Relaxed point defects in CuI (F-43m)

Each is one defect in a periodic cell, named by the atoms that it adds and removes. Nearby atoms may have rearranged, and its site needn't be the most stable one. Unless it was free, the lattice is the bulk crystal's, which may come from another functional.

One I vacancy (Cu27I26, charge +1), loosely relaxed in r2SCAN:
53
Lattice="9.0355 0 -9.0355 0 9.0355 -9.0355 9.0355 9.0355 0" pbc="T T T"
I 13.567 13.558 -16.524
I 16.554 16.541 -16.516
I 7.518 10.49 -13.552
I 16.555 13.545 -13.557
I 13.558 16.555 -13.555
I 10.498 7.508 -13.549
I 13.573 10.585 -13.541
I 10.589 13.561 -13.546
Cu 6.032 6.042 -12.047
Cu 9.053 9.067 -12.013
Cu 12.031 12.045 -12.002
I 10.49 4.513 -10.561
I 4.523 10.491 -10.556
I 16.555 10.593 -10.561
I 13.558 13.547 -10.554
I 10.595 16.547 -10.56
I 7.532 7.524 -10.55
I 13.541 7.512 -10.548
I 10.542 10.527 -10.524
I 7.525 13.531 -10.548
Cu 9.054 6.081 -9.03
Cu 12.054 9.049 -9.037
Cu 6.068 9.069 -9.026
Cu 15.009 12.04 -9.025
Cu 9.037 12.06 -9.04
Cu 12.032 15.018 -9.023
I 7.521 4.516 -7.588
I 4.526 7.512 -7.581
I 10.539 7.545 -7.541
I 7.55 10.531 -7.533
I 13.528 10.533 -7.532
I 10.544 13.521 -7.53
Cu 3.014 3.021 -6.022
Cu 6.026 6.029 -6.034
Cu 12.039 6.091 -6.042
Cu 9.041 9.051 -6.023
Cu 15.012 9.064 -6.04
Cu 6.076 12.045 -6.045
Cu 9.055 15.017 -6.039
Cu 8.558 3.494 -5.548
Cu 3.496 8.56 -5.544
I 4.518 4.502 -4.525
I 7.53 7.517 -4.535
I 10.543 10.533 -4.545
Cu 12.036 9.066 -3.067
Cu 9.052 12.043 -3.073
Cu 6.022 3.011 -3.015
Cu 3.011 6.024 -3.015
Cu 9.026 6.038 -3.012
Cu 6.032 9.029 -3.009
Cu 3.493 3.496 -0.485
Cu 8.53 8.532 -0.507
Cu 6.028 6.036 -0.011

One I vacancy (Cu27I26, charge -1), relaxed in r2SCAN:
53
Lattice="9.0355 0 -9.0355 0 9.0355 -9.0355 9.0355 9.0355 0" pbc="T T T"
Cu 15.062 15.078 -18
Cu 9.649 9.646 -17.47
Cu 11.467 11.296 -17.482
I 13.469 13.465 -16.622
I 16.636 16.647 -16.604
Cu 11.37 9.578 -15.722
Cu 9.72 11.398 -15.743
Cu 12.052 15.015 -15.057
Cu 9.017 6.083 -15.047
Cu 6.055 9.046 -15.049
Cu 15.008 12.087 -15.046
I 10.577 7.629 -13.654
I 10.485 13.437 -13.672
I 13.495 10.497 -13.628
I 7.578 10.583 -13.616
I 16.572 13.542 -13.557
I 13.54 16.555 -13.56
Cu 11.986 6.068 -12.056
Cu 9.023 9.054 -12.089
Cu 12.061 12.076 -12.109
Cu 9.089 15.055 -12.066
Cu 9.026 3.056 -11.982
Cu 6.029 6.039 -12.044
Cu 3.017 9.044 -12.009
Cu 15.075 9.113 -12.039
Cu 6.016 11.994 -12.031
I 13.567 7.52 -10.551
I 10.541 10.54 -10.562
I 7.516 13.546 -10.551
I 10.599 4.46 -10.473
I 7.539 7.528 -10.536
I 13.549 13.535 -10.547
I 10.501 16.615 -10.484
I 16.669 10.496 -10.444
I 4.411 10.582 -10.439
Cu 6.082 3.044 -9.052
Cu 3.024 6.069 -9.053
Cu 9.035 5.99 -9.046
Cu 5.989 9.047 -9.045
Cu 12.049 9.053 -9.039
Cu 9.032 12.062 -9.042
I 7.626 4.427 -7.485
I 10.542 7.51 -7.533
I 4.438 7.601 -7.496
I 7.51 10.538 -7.531
I 13.567 10.54 -7.54
I 10.53 13.56 -7.535
Cu 6.035 6.037 -6.101
Cu 3.01 3.024 -6.025
Cu 9.041 9.055 -6.024
I 4.52 4.512 -4.515
I 7.526 7.511 -4.521
I 10.533 10.542 -4.498

One I vacancy (Cu27I26, charge -2, atomic moments summing to 0.5 μB), relaxed in r2SCAN:
53
Lattice="9.0355 0 -9.0355 0 9.0355 -9.0355 9.0355 9.0355 0" pbc="T T T"
Cu 15.09 15.098 -18.03
Cu 11.663 11.89 -17.722
I 13.553 13.534 -16.605
I 16.611 16.546 -16.534
Cu 11.545 10.5 -15.79
Cu 12.026 14.979 -15.051
Cu 14.967 11.982 -15.049
Cu 18.008 15.011 -14.998
Cu 15.084 17.97 -15.005
I 13.363 10.401 -13.757
I 10.502 7.519 -13.613
I 10.488 13.439 -13.617
I 7.502 10.489 -13.535
I 16.532 13.411 -13.527
I 13.531 16.468 -13.512
Cu 12.017 6.097 -12.097
Cu 8.986 8.951 -12.076
Cu 12.04 11.948 -12.134
Cu 9.079 15.022 -12.058
Cu 9.024 2.947 -11.955
Cu 15.019 9.247 -12.042
Cu 5.963 11.896 -11.985
Cu 15.048 14.962 -12.022
Cu 12.036 17.973 -11.965
I 10.572 4.518 -10.56
I 13.567 7.513 -10.553
I 13.547 13.382 -10.556
I 7.496 13.497 -10.55
I 7.488 7.445 -10.521
I 10.503 10.468 -10.55
I 10.536 16.473 -10.485
I 16.731 10.395 -10.391
I 4.388 10.512 -10.416
Cu 15.131 11.948 -9.064
Cu 12.083 14.976 -9.056
Cu 9.042 5.969 -9.007
Cu 5.945 8.951 -9.013
Cu 12.061 9.021 -9.044
Cu 9 12.014 -9.033
Cu 9.761 1.424 -8.559
I 7.58 4.407 -7.504
I 4.465 7.444 -7.521
I 10.54 7.495 -7.517
I 7.494 10.466 -7.531
I 13.564 10.471 -7.494
I 10.512 13.475 -7.512
Cu 9.903 3.161 -6.93
Cu 6.048 6.018 -6.057
Cu 3.012 2.993 -6.001
Cu 9.021 9.016 -5.986
I 4.528 4.468 -4.494
I 7.516 7.493 -4.489
I 10.561 10.474 -4.479

One Cu vacancy (Cu26I27, charge -1), relaxed in r2SCAN:
53
Lattice="9.0355 0 -9.0355 0 9.0355 -9.0355 9.0355 9.0355 0" pbc="T T T"
Cu 12.015 12.028 -18.026
Cu 15.075 15.094 -18.03
I 10.481 10.492 -16.636
I 13.545 13.535 -16.574
I 16.585 16.577 -16.592
Cu 11.999 9.102 -15.097
Cu 9.086 12.025 -15.097
Cu 15.049 12.066 -15.051
Cu 12.054 15.061 -15.053
Cu 18.03 15.091 -15.079
Cu 15.084 18.031 -15.079
I 10.542 7.515 -13.561
I 7.519 10.534 -13.567
I 13.545 10.528 -13.561
I 10.534 13.539 -13.562
I 16.569 13.539 -13.554
I 13.554 16.551 -13.557
Cu 9.033 9.052 -12.062
Cu 12.056 12.068 -12.056
Cu 15.055 15.061 -12.052
Cu 12.039 6.038 -12.037
Cu 15.089 9.104 -12.017
Cu 6.028 12.048 -12.041
Cu 18.029 12.033 -12.013
Cu 9.077 15.092 -12.027
Cu 12.032 18.035 -12.028
I 7.519 13.553 -10.551
I 10.542 4.497 -10.544
I 7.525 7.519 -10.543
I 13.561 7.515 -10.55
I 4.504 10.534 -10.549
I 10.538 10.53 -10.543
I 16.614 10.5 -10.494
I 13.556 13.538 -10.539
I 10.522 16.584 -10.525
Cu 15.093 12.03 -9.081
Cu 12.028 15.091 -9.077
Cu 9.035 6.02 -9.033
Cu 6.006 9.052 -9.035
Cu 12.065 9.051 -9.034
Cu 9.032 12.078 -9.038
I 7.524 4.497 -7.53
I 4.505 7.517 -7.527
I 10.54 7.52 -7.53
I 7.527 10.529 -7.531
I 13.566 10.533 -7.524
I 10.542 13.546 -7.528
Cu 6.034 6.041 -6.031
Cu 9.038 9.052 -6.006
Cu 12.043 12.048 -6.027
I 4.517 4.508 -4.518
I 7.525 7.519 -4.508
I 10.547 10.531 -4.504

One interstitial I atom (Cu27I28, charge +1), loosely relaxed in r2SCAN:
55
Lattice="9.0355 0 -9.0355 0 9.0355 -9.0355 9.0355 9.0355 0" pbc="T T T"
I 11.103 10.129 -16.702
I 13.587 13.521 -16.598
I 16.599 16.557 -16.596
I 10.563 13.47 -13.655
I 13.59 10.553 -13.582
I 16.615 13.529 -13.591
I 13.584 16.494 -13.606
I 10.541 7.48 -13.511
I 7.484 10.534 -13.497
Cu 9.07 9.076 -12.07
Cu 12.042 12.021 -12.072
Cu 9.082 14.988 -12.115
Cu 15.111 15.049 -12.106
Cu 12.099 18.036 -12.107
Cu 11.893 5.982 -11.883
I 16.777 10.121 -11.15
I 4.573 10.53 -10.653
I 7.551 7.525 -10.62
I 10.55 10.546 -10.562
I 13.641 13.465 -10.594
I 7.552 13.564 -10.559
I 10.631 16.439 -10.647
I 13.517 7.479 -10.524
I 10.433 4.446 -10.416
Cu 6.087 9.088 -9.139
Cu 12.05 9.068 -9.068
Cu 3.102 12.023 -9.089
Cu 9.053 12.08 -9.054
Cu 12.11 14.988 -9.114
Cu 8.984 6.133 -8.993
Cu 6.054 15.066 -9.036
Cu 5.848 3.4 -8.599
I 8.138 2.33 -8.138
I 4.561 7.51 -7.675
I 10.596 7.523 -7.555
I 7.557 10.521 -7.568
I 10.559 13.575 -7.57
I 13.48 10.533 -7.496
I 7.225 5.186 -7.261
Cu 3.021 3.097 -6.053
Cu 12.078 6.003 -6.08
Cu 9.11 9.073 -6.084
Cu 6.084 12.069 -6.069
Cu 0.027 6.045 -6.048
Cu 15.066 9.03 -6.039
Cu 8.58 3.412 -5.865
Cu 3.251 8.778 -5.837
Cu 5.605 6.439 -5.633
I 7.636 7.501 -4.571
I 10.658 10.524 -4.61
I 4.404 4.553 -4.411
Cu 5.846 8.816 -3.194
Cu 0.111 3.013 -3.117
Cu 6.04 3.086 -3.018
Cu 0.109 0.09 -0.101

One interstitial I atom (Cu27I28, charge -1), relaxed in r2SCAN:
55
Lattice="9.0355 0 -9.0355 0 9.0355 -9.0355 9.0355 9.0355 0" pbc="T T T"
I 13.623 13.535 -16.916
I 10.555 10.539 -16.55
I 16.6 16.57 -16.598
Cu 14.996 12.173 -15
I 13.586 10.258 -13.574
I 16.903 13.526 -13.625
I 13.592 17.161 -13.577
I 10.548 7.525 -13.536
I 7.563 10.504 -13.507
I 13.427 13.741 -13.452
I 10.024 13.465 -13.408
Cu 6.096 6.267 -12.347
Cu 9.021 8.984 -12.002
Cu 6.03 12.028 -12.029
Cu 11.859 12.329 -11.856
I 7.479 7.444 -10.554
I 10.537 4.521 -10.535
I 13.534 7.525 -10.548
I 4.526 10.515 -10.494
I 10.519 10.469 -10.518
I 16.556 10.534 -10.549
I 7.51 13.477 -10.479
I 10.507 16.551 -10.508
I 13.425 13.462 -10.04
Cu 9.048 0.07 -9.035
Cu 9.029 6.018 -9.027
Cu 6.038 9.005 -9.015
Cu 12.008 8.989 -9.014
Cu 9.006 11.957 -9.003
Cu 6.104 2.93 -8.939
Cu 2.868 6.103 -8.871
I 13.511 10.503 -7.557
I 7.527 4.51 -7.522
I 4.517 7.511 -7.515
I 10.545 7.453 -7.483
I 7.487 10.502 -7.489
I 10.481 13.477 -7.514
Cu 6.199 0.178 -6.19
Cu 8.948 2.934 -6.098
Cu 0.105 6.11 -6.1
Cu 12.347 6.321 -6.085
Cu 2.982 8.988 -6.056
Cu 6.014 6.023 -6.01
Cu 9.015 9.013 -6.033
Cu 12.034 12.031 -6.028
I 4.515 4.47 -4.514
I 7.514 7.514 -4.518
I 10.494 10.517 -4.525
Cu 0.053 2.984 -2.95
Cu 3.019 6.023 -3.016
Cu 6.067 8.981 -2.969
Cu 2.872 0.114 -2.873
Cu 8.864 6.112 -2.859
Cu 2.954 2.981 -0.051
Cu 6.105 6.117 -0.103

One interstitial Cu atom (Cu28I27, charge +1), relaxed in r2SCAN:
55
Lattice="9.0355 0 -9.0355 0 9.0355 -9.0355 9.0355 9.0355 0" pbc="T T T"
I 10.541 10.53 -16.569
I 13.541 13.534 -16.613
I 16.561 16.543 -16.565
Cu 15.015 12.1 -15.014
Cu 12.077 15.038 -15.038
I 13.55 10.486 -13.554
I 10.5 13.534 -13.565
I 13.552 16.594 -13.557
I 10.542 7.512 -13.54
I 7.524 10.526 -13.541
I 16.606 13.538 -13.544
Cu 13.542 13.577 -13.532
Cu 12.081 12.087 -12.075
Cu 15.04 15.048 -12.072
Cu 9.041 9.05 -12.046
I 10.542 4.518 -10.552
I 4.533 10.527 -10.553
I 10.553 10.541 -10.553
I 7.523 7.513 -10.548
I 13.537 7.514 -10.546
I 16.563 10.531 -10.546
I 7.528 13.529 -10.544
I 13.566 13.538 -10.5
I 10.542 16.542 -10.546
Cu 9.037 0.007 -9.037
Cu 6.058 2.991 -8.991
Cu 9.04 6.031 -9.034
Cu 2.993 6.059 -8.997
Cu 6.028 9.054 -9.031
Cu 12.049 9.05 -9.036
Cu 9.035 12.056 -9.032
I 7.528 4.517 -7.528
I 4.536 7.513 -7.53
I 10.549 7.515 -7.523
I 7.511 10.549 -7.513
I 13.538 10.528 -7.525
I 10.543 13.53 -7.53
Cu 6.056 0.043 -6.054
Cu 8.995 2.991 -6.053
Cu 3.02 3.03 -6.017
Cu 6.022 6.025 -6.017
Cu 0.037 6.056 -6.045
Cu 2.99 9.005 -6.049
Cu 9.035 9.054 -6.026
I 4.518 4.506 -4.518
I 7.529 7.515 -4.537
I 10.547 10.529 -4.535
Cu 2.982 0.044 -2.982
Cu 0.043 2.991 -2.984
Cu 6.022 3.029 -3.017
Cu 3.02 6.025 -3.017
Cu 9 6.056 -2.992
Cu 6.05 9.007 -2.99
Cu 2.984 2.99 -0.049
Cu 6.044 6.054 -0.036

I in place of one Cu atom (Cu26I28, charge -2), loosely relaxed in r2SCAN:
54
Lattice="9.0355 0 -9.0355 0 9.0355 -9.0355 9.0355 9.0355 0" pbc="T T T"
Cu 12.044 12.033 -18.05
I 13.498 13.426 -16.561
I 10.642 10.637 -16.467
I 15.878 15.936 -16.028
Cu 12.044 9.064 -15.066
Cu 9.052 12.031 -15.07
Cu 18.064 15.076 -15.077
Cu 15.006 12.053 -15.004
Cu 12.115 14.94 -14.975
I 10.521 7.513 -13.578
I 7.531 10.523 -13.561
I 10.536 13.415 -13.598
I 13.559 10.439 -13.55
I 16.614 13.486 -13.526
I 13.557 16.63 -13.536
Cu 12.029 6.036 -12.065
Cu 12.109 12.05 -12.096
Cu 15.019 15.016 -12.091
Cu 9.033 9.043 -12.047
I 11.071 15.937 -11.211
I 16.252 10.96 -10.86
I 7.503 13.527 -10.562
I 10.581 4.525 -10.512
I 7.527 7.491 -10.543
I 13.501 7.512 -10.523
I 4.51 10.526 -10.539
I 10.542 10.522 -10.533
I 13.583 13.493 -10.489
I 8.835 17.477 -9.219
Cu 9.021 12.092 -9.053
Cu 3.01 6.047 -9.033
Cu 9.067 6.05 -9.009
Cu 6.026 9.048 -9.04
Cu 12.04 9.062 -8.999
Cu 6.029 3.062 -8.916
I 7.56 4.527 -7.501
I 4.507 7.514 -7.547
I 10.59 7.492 -7.483
I 7.54 10.525 -7.53
I 13.562 10.535 -7.507
I 10.528 13.575 -7.546
Cu 12.024 12.074 -6.051
Cu 6.042 0.06 -6.016
Cu 6.019 6.032 -6.037
Cu 9.076 9.063 -6.036
I 7.558 7.513 -4.563
I 4.508 4.507 -4.529
I 10.568 10.534 -4.513
Cu 3.006 0.061 -2.981
Cu 6.022 3.011 -3.014
Cu 0.125 3.062 -3.012
Cu 6.102 8.94 -2.932
Cu 8.513 6.941 -2.227
Cu 6.794 6.939 -0.511

I in place of one Cu atom (Cu26I28, charge -1, atomic moments summing to 0.8 μB), loosely relaxed in r2SCAN:
54
Lattice="9.0355 0 -9.0355 0 9.0355 -9.0355 9.0355 9.0355 0" pbc="T T T"
I 13.516 13.436 -16.576
I 10.566 10.606 -16.547
I 15.848 16.115 -15.989
Cu 12.017 9.098 -15.089
Cu 9.058 12.04 -15.082
Cu 14.996 12.037 -15.029
Cu 12.104 14.927 -15.008
Cu 17.998 15.046 -15.002
I 10.507 7.524 -13.584
I 10.536 13.434 -13.593
I 13.562 10.452 -13.548
I 7.541 10.555 -13.537
I 16.554 13.447 -13.498
I 13.575 16.59 -13.531
Cu 12.027 6.068 -12.059
Cu 12.08 12.034 -12.11
Cu 9.094 3.071 -12.003
Cu 9.031 9.048 -12.042
Cu 15.134 9.072 -11.972
Cu 15.059 15.023 -12.047
I 11.103 16.118 -11.251
I 16.499 10.739 -10.604
I 7.497 13.434 -10.572
I 13.609 13.448 -10.552
I 10.575 4.549 -10.522
I 7.528 7.506 -10.542
I 13.542 7.542 -10.533
I 10.548 10.524 -10.539
I 4.533 10.556 -10.531
Cu 12.105 15.048 -9.112
I 8.991 16.946 -9.086
Cu 12.024 3.009 -9.018
Cu 6.068 3.078 -8.972
Cu 9.066 6.058 -9.005
Cu 6.028 9.049 -9.04
Cu 12.036 9.064 -8.998
Cu 9.049 12.054 -9.021
I 4.487 7.525 -7.565
I 10.504 13.623 -7.569
I 7.553 4.55 -7.492
I 10.596 7.494 -7.475
I 7.531 10.523 -7.523
I 13.518 10.608 -7.528
Cu 2.961 3.128 -6.068
Cu 6.009 6.067 -6.045
Cu 9.072 9.063 -6.035
Cu 5.932 0.209 -5.94
I 4.501 4.547 -4.533
I 7.533 7.543 -4.532
I 10.54 10.603 -4.549
Cu 3.09 0.205 -3.095
Cu 5.97 3.012 -3.064
Cu 8.516 6.755 -2.288
Cu 6.747 6.75 -0.507

Cu in place of one I atom (Cu28I26, charge -2), loosely relaxed in r2SCAN:
54
Lattice="9.0355 0 -9.0355 0 9.0355 -9.0355 9.0355 9.0355 0" pbc="T T T"
Cu 15.061 15.075 -17.915
I 13.462 13.451 -16.662
I 16.652 16.657 -16.657
Cu 10.574 10.471 -16.522
Cu 15.076 12.199 -15.105
Cu 12.189 15.089 -15.131
Cu 17.967 15.1 -15.088
Cu 15.073 17.976 -15.089
Cu 9.642 11.504 -14.669
Cu 11.338 9.892 -14.399
I 10.55 7.508 -13.607
I 7.471 10.528 -13.566
I 13.686 10.499 -13.609
I 10.5 13.702 -13.605
I 16.641 13.5 -13.545
I 13.535 16.589 -13.539
Cu 11.73 11.748 -12.478
Cu 15.017 14.983 -12.152
Cu 8.992 8.984 -12.106
I 13.462 13.432 -10.682
I 10.568 4.722 -10.561
I 7.485 7.451 -10.58
I 10.487 10.491 -10.559
I 16.345 10.507 -10.604
I 13.556 7.489 -10.512
I 4.694 10.556 -10.452
I 7.499 13.538 -10.512
I 10.5 16.358 -10.483
Cu 5.962 3.111 -9.059
Cu 12.154 14.956 -9.055
Cu 8.95 6.032 -8.98
Cu 6.062 8.925 -8.971
Cu 12.047 9.053 -9.03
Cu 9.028 12.06 -9.012
I 7.616 4.356 -7.524
I 4.473 7.488 -7.529
I 10.525 7.525 -7.53
I 7.543 10.511 -7.508
I 13.547 10.525 -7.526
I 10.539 13.525 -7.507
Cu 6.06 5.957 -6.203
Cu 3.006 3.007 -6.008
Cu 9.033 9.034 -5.984
I 7.49 7.457 -4.577
I 4.536 4.506 -4.543
I 10.59 10.471 -4.499
Cu 3.063 6.096 -3.095
Cu 5.984 8.909 -3.061
Cu 6.028 3.017 -3.023
Cu 8.951 6.028 -3.008
Cu 0.623 2.392 -2.23
Cu 2.353 0.632 -2.088
Cu 0.548 0.708 -0.428
Cu 2.289 2.413 -0.413

Cu in place of one I atom (Cu28I26, charge -4), loosely relaxed in r2SCAN:
54
Lattice="9.0355 0 -9.0355 0 9.0355 -9.0355 9.0355 9.0355 0" pbc="T T T"
Cu 10.508 10.551 -16.559
I 13.746 13.44 -16.611
I 16.342 16.594 -16.525
Cu 5.935 9.052 -14.897
Cu 15.068 12.017 -14.908
I 7.56 10.538 -13.582
I 13.471 10.451 -13.611
I 16.578 13.579 -13.565
I 13.48 16.44 -13.607
I 10.509 7.568 -13.339
I 10.46 13.434 -13.34
Cu 3.154 9.041 -12.105
Cu 17.916 12.013 -12.052
Cu 6.011 6.028 -12.035
Cu 15.047 9.18 -12.02
Cu 6.013 11.888 -12.026
Cu 12.174 12.026 -12.021
Cu 8.889 9.06 -11.949
I 10.552 16.565 -10.753
I 10.579 4.412 -10.736
I 7.572 7.417 -10.475
I 13.548 7.544 -10.541
I 4.463 10.533 -10.473
I 10.528 10.535 -10.547
I 7.494 13.505 -10.538
I 13.518 13.575 -10.5
I 16.634 10.445 -10.442
Cu 15.032 12.014 -9.163
Cu 6.101 9.052 -9.15
Cu 12.045 9.101 -9.032
Cu 8.999 12.002 -9.023
Cu 9.689 5.279 -8.369
Cu 2.334 6.786 -8.372
Cu 0.663 8.541 -8.383
Cu 11.36 3.519 -8.349
I 7.307 4.413 -7.459
I 4.711 7.546 -7.542
I 10.519 7.686 -7.519
I 7.494 10.518 -7.504
I 13.558 10.526 -7.511
I 10.532 13.389 -7.514
Cu 9.681 3.532 -6.686
Cu 11.374 5.272 -6.669
Cu 0.656 6.818 -6.681
Cu 2.343 8.553 -6.716
Cu 5.996 6.024 -5.964
Cu 8.994 9.082 -5.974
Cu 12.037 11.99 -5.978
I 4.515 4.471 -4.484
I 7.483 7.531 -4.479
I 10.524 10.505 -4.471
Cu 3.03 6.033 -3.006
Cu 8.966 6.01 -3.001
Cu 6.021 6.032 -0.024

Cu in place of one I atom (Cu28I26, charge -1, atomic moments summing to 0.7 μB), loosely relaxed in r2SCAN:
54
Lattice="9.0355 0 -9.0355 0 9.0355 -9.0355 9.0355 9.0355 0" pbc="T T T"
Cu 15.012 15.029 -17.959
I 13.421 13.412 -16.672
I 16.595 16.592 -16.649
Cu 10.705 10.462 -16.463
Cu 9.297 11.743 -15.061
Cu 15.014 12.16 -15.087
Cu 12.153 15.03 -15.095
Cu 17.915 15.042 -15.082
Cu 15.028 17.917 -15.081
Cu 10.902 10.156 -14.108
I 10.556 7.519 -13.711
I 13.522 10.451 -13.689
I 7.457 10.496 -13.597
I 10.522 13.572 -13.573
I 16.614 13.433 -13.54
I 13.513 16.535 -13.522
Cu 9.131 9.069 -12.196
Cu 11.966 11.901 -12.204
Cu 15.07 14.998 -12.158
I 10.573 4.684 -10.579
I 7.563 7.475 -10.632
I 16.401 10.452 -10.573
I 13.544 13.431 -10.63
I 13.544 7.5 -10.533
I 4.693 10.53 -10.468
I 10.513 10.505 -10.527
I 7.51 13.533 -10.53
I 10.527 16.405 -10.454
Cu 6.004 3.021 -9.012
Cu 3.129 5.915 -9.035
Cu 8.988 6.044 -9.001
Cu 6.123 8.905 -9.001
Cu 12.05 9.032 -9.017
Cu 9.015 12.066 -9.006
I 7.66 4.343 -7.516
I 4.558 7.451 -7.55
I 10.542 7.504 -7.511
I 7.529 10.518 -7.51
I 13.542 10.504 -7.502
I 10.54 13.525 -7.51
Cu 6.09 5.936 -6.137
Cu 3.02 3.021 -6.015
Cu 9.022 9.026 -6.012
I 7.506 7.469 -4.553
I 4.532 4.508 -4.529
I 10.578 10.48 -4.518
Cu 3.036 6.14 -3.116
Cu 5.931 8.961 -3.105
Cu 6.04 3.011 -3.032
Cu 9.01 6.035 -3.01
Cu 0.61 2.405 -2.257
Cu 2.389 0.636 -2.166
Cu 0.632 0.726 -0.386
Cu 2.375 2.446 -0.396

Cu in place of one I atom (Cu28I26, charge -3, atomic moments summing to 0.6 μB), loosely relaxed in r2SCAN:
54
Lattice="9.0355 0 -9.0355 0 9.0355 -9.0355 9.0355 9.0355 0" pbc="T T T"
Cu 14.996 15.022 -17.903
Cu 10.558 10.519 -16.552
I 13.44 13.413 -16.609
I 16.595 16.583 -16.62
Cu 15.087 12.185 -15.06
Cu 17.905 15.001 -15.075
Cu 12.17 15.084 -15.098
Cu 14.992 17.914 -15.098
Cu 11.419 9.701 -14.554
Cu 9.705 11.394 -14.587
I 10.547 7.329 -13.628
I 7.327 10.539 -13.639
I 13.737 10.51 -13.562
I 10.487 13.747 -13.586
I 16.609 13.478 -13.463
I 13.52 16.553 -13.495
Cu 9.669 9.679 -12.842
Cu 11.389 11.417 -12.794
Cu 6.026 12.054 -12.041
Cu 15.031 15.01 -12.036
I 7.511 7.52 -10.582
I 13.455 13.462 -10.613
I 10.537 4.732 -10.476
I 13.559 7.485 -10.511
I 4.71 10.53 -10.453
I 10.468 10.475 -10.46
I 16.363 10.526 -10.49
I 7.489 13.541 -10.508
I 10.515 16.383 -10.438
Cu 5.958 3.16 -9.002
Cu 3.148 5.962 -9.001
Cu 8.865 6.085 -8.953
Cu 6.069 8.884 -8.955
Cu 12.045 9.026 -9.014
Cu 8.997 12.047 -8.998
I 7.581 4.413 -7.454
I 10.529 7.511 -7.512
I 4.436 7.56 -7.46
I 7.512 10.514 -7.492
I 13.539 10.521 -7.529
I 10.523 13.518 -7.52
Cu 6.021 6.018 -6.156
Cu 9.023 9.026 -6.007
Cu 12.048 12.049 -6.03
I 10.573 10.494 -4.569
I 4.527 4.493 -4.525
I 7.501 7.479 -4.534
Cu 3.052 6.033 -3.022
Cu 8.975 6.051 -2.96
Cu 6.034 8.955 -2.993
Cu 2.365 0.658 -2.191
Cu 0.645 2.397 -2.236
Cu 0.624 0.699 -0.473
Cu 2.341 2.388 -0.452
